Relaxed crystal structures

Hf2ZrN (R-3m), relaxed in r2SCAN:
{"group": "R-3m", "cell": {"a": 3.201, "c": 23.648}, "sites": [["Zr", "3a", 0, 0, 0], ["Hf", "6c", 0, 0, 0.2216], ["N", "3b", 0, 0, 0.5]]}

YZr2N3 (I4/mmm), relaxed in PBEsol:
{"group": "I4/mmm", "cell": {"a": 3.288, "c": 13.882}, "sites": [["Y", "2a", 0, 0, 0], ["Zr", "4e", 0, 0, 0.3323], ["N", "2b", 0, 0, 0.5], ["N", "4e", 0, 0, 0.1711]]}
